Relaxed structures from a DFT study of the aqueous cleavage of the Si-N bond of Si(NHSiH3)2(OH)-NHSiH3 (a cluster model of silicon nitride) by HF with H3O⁺; 3 further explicit waters, its parts already together

They can include metastable forms and fragments. Learned potentials proposed many of the starting structures.

The reactants' complex (1 F, 23 H, 3 N, 5 O and 4 Si atoms, charge +1, singlet), relaxed in B3LYP-D4 in a continuum of water:
36
pbc="F F F"
O -0.123 0.052 1.58
Si 0.643 0.592 0.247
N 0.181 2.202 0.025
Si -0.92 3.159 0.979
N 2.322 0.386 0.158
Si 3.555 1.607 0.335
N -0.016 -0.431 -1.126
Si 0.86 -0.337 -2.722
F -2.693 -3.05 0.759
O -2.762 0.383 -1.368
O -2.794 -0.689 1.15
O -0.114 -3.061 -0.076
O 0.715 -2.284 2.428
H 0.217 -0.8 1.997
H 0.543 2.674 -0.806
H -0.896 4.53 0.419
H -2.305 2.629 0.921
H -0.499 3.188 2.4
H 2.675 -0.572 0.096
H 3.469 2.289 1.651
H 4.862 0.923 0.214
H 3.426 2.639 -0.723
H -1.019 -0.168 -1.268
H 1.208 1.082 -2.929
H -0.086 -0.829 -3.742
H 2.048 -1.2 -2.603
H -1.062 -3.206 0.144
H -2.91 1.339 -1.449
H -3.32 -0.024 -2.05
H -2.91 -0.268 0.262
H -2.747 -2.023 0.937
H -1.893 -0.405 1.43
H 0.161 -3.825 -0.605
H -0.049 -1.436 -0.811
H 1.672 -2.331 2.581
H 0.561 -2.735 1.565

The products' complex (1 F, 23 H, 3 N, 5 O and 4 Si atoms, charge +1, singlet), relaxed in B3LYP-D4 in a continuum of water:
36
pbc="F F F"
O 1.366 0.539 -0.407
Si 2.055 -0.253 0.833
N 1.429 -1.824 1.163
Si 0.388 -2.267 2.501
N 1.941 0.772 2.18
Si 1.42 2.428 2.322
N -2.373 -0.576 -1.267
Si -2.647 0.292 0.318
F 3.6 -0.537 0.416
O -0.309 -2.48 -1.123
O -0.147 2.762 -1.154
O 0.926 -0.586 -2.742
O -1.18 1.192 -3.098
H 0.48 -1.385 -2.389
H 2.058 -2.581 0.877
H 1.082 -2.202 3.813
H -0.075 -3.655 2.269
H -0.764 -1.34 2.527
H 2.277 0.372 3.059
H 2.031 3.266 1.262
H -0.054 2.56 2.217
H 1.853 2.908 3.655
H -2.01 0.075 -2.01
H -3.302 -0.686 1.205
H -3.517 1.44 0.002
H -1.315 0.692 0.791
H 0.451 3.478 -1.415
H 0.195 -0.008 -3.056
H -0.453 -3.438 -1.143
H 0.267 -2.305 -0.343
H -3.233 -0.999 -1.639
H -1.665 -1.348 -1.183
H 0.439 2.056 -0.802
H 1.252 0.102 -1.308
H -0.842 1.901 -2.492
H -1.624 1.637 -3.836

An intermediate (1 F, 23 H, 3 N, 5 O and 4 Si atoms, charge +1, singlet), relaxed in B3LYP-D4 in a continuum of water:
36
pbc="F F F"
O -1.064 -0.284 -1.951
Si -0.902 -0.059 -0.303
N -1.624 1.118 0.705
Si -3.073 0.934 1.647
N 0.29 -1.244 0.482
Si -0.22 -2.974 0.718
N 0.591 1.132 -0.73
Si 0.299 2.382 -2.003
F -2.174 -1.16 0.03
O 2.528 -1.059 -1.256
O 0.996 -1.444 -3.468
O 1.349 2.285 1.788
O 0.768 -0.126 3.063
H -1.825 -0.824 -2.215
H -1.148 2.006 0.851
H -4.274 0.69 0.81
H -2.972 -0.161 2.644
H -3.261 2.214 2.375
H 0.532 -0.853 1.425
H -0.72 -3.483 -0.571
H 1.021 -3.678 1.11
H -1.212 -3.027 1.804
H 1.405 0.57 -1.027
H -1.106 2.822 -1.908
H 0.608 1.778 -3.311
H 1.215 3.508 -1.716
H 0.916 1.59 0.151
H 2.135 -1.301 -2.132
H 3.35 -1.563 -1.166
H 1.194 -1.246 -0.045
H 1.229 -0.872 -4.215
H 0.247 -0.99 -3.023
H 2.291 2.491 1.877
H 1.209 1.48 2.335
H -0.041 -0.111 3.6
H 1.44 -0.539 3.628

An intermediate (1 F, 23 H, 3 N, 5 O and 4 Si atoms, charge +1, singlet), relaxed in B3LYP-D4 in a continuum of water:
36
pbc="F F F"
O 1.219 -0.538 -0.308
Si -0.219 0.17 -0.893
N -1.447 0.586 0.246
Si -2.927 -0.257 0.552
N -0.342 0.484 -2.585
Si -0.947 -0.59 -3.8
N 0.72 1.903 -0.57
Si 2.451 2.021 -1.078
F -0.927 -1.41 -1.119
O 1.624 -0.256 2.23
O -0.05 -1.957 3.044
O 0.785 2.204 2.419
O -0.509 -3.399 0.791
H 1.293 -1.492 -0.462
H -1.389 1.492 0.705
H -3.729 0.602 1.463
H -2.733 -1.57 1.215
H -3.723 -0.495 -0.68
H -0.071 1.4 -2.936
H -0.827 0.124 -5.098
H -2.375 -0.955 -3.61
H -0.17 -1.852 -3.895
H 0.686 2.097 0.447
H 2.732 3.454 -1.323
H 2.645 1.246 -2.317
H 3.274 1.519 0.036
H 0.168 2.66 -0.993
H 1.544 -0.375 1.222
H 1.297 0.685 2.412
H 1.397 2.835 2.831
H 0.943 -0.938 2.635
H 0.295 -2.552 3.729
H -0.68 -2.754 0.075
H -0.065 2.334 2.871
H -0.215 -2.528 2.245
H 0.271 -3.896 0.499

An intermediate (1 F, 23 H, 3 N, 5 O and 4 Si atoms, charge +1, singlet), relaxed in B3LYP-D4 in a continuum of water:
36
pbc="F F F"
O -0.729 -0.404 -0.874
Si 0.279 -0.816 0.431
N 1.168 0.463 1.183
Si 2.754 0.999 0.758
N -1.331 -0.383 1.577
Si -2.936 -1.015 1.047
N 0.275 -2.444 1.012
Si 1.352 -3.703 0.518
F 1.593 -1.163 -0.625
O -1.422 2.671 1.473
O -1.442 2.042 -1.045
O 0.458 -0.076 -3.348
O 0.571 2.573 -2.52
H -0.295 -0.46 -1.757
H 0.738 0.983 1.944
H 2.847 1.507 -0.637
H 3.799 -0.045 0.919
H 3.087 2.124 1.671
H -1.126 -0.679 2.539
H -3.5 -0.044 0.092
H -3.794 -1.112 2.25
H -2.753 -2.348 0.445
H -0.368 -2.713 1.753
H 1.24 -4.035 -0.926
H 2.782 -3.41 0.8
H 0.977 -4.915 1.295
H -0.081 -0.215 -4.143
H -2.158 3.219 1.788
H -1.399 0.648 1.636
H -0.617 3.102 1.803
H -1.25 1.034 -0.96
H -0.632 2.389 -1.58
H -1.414 2.402 -0.098
H 1.288 -0.55 -3.52
H 1.389 2.71 -2.015
H 0.648 1.66 -2.889
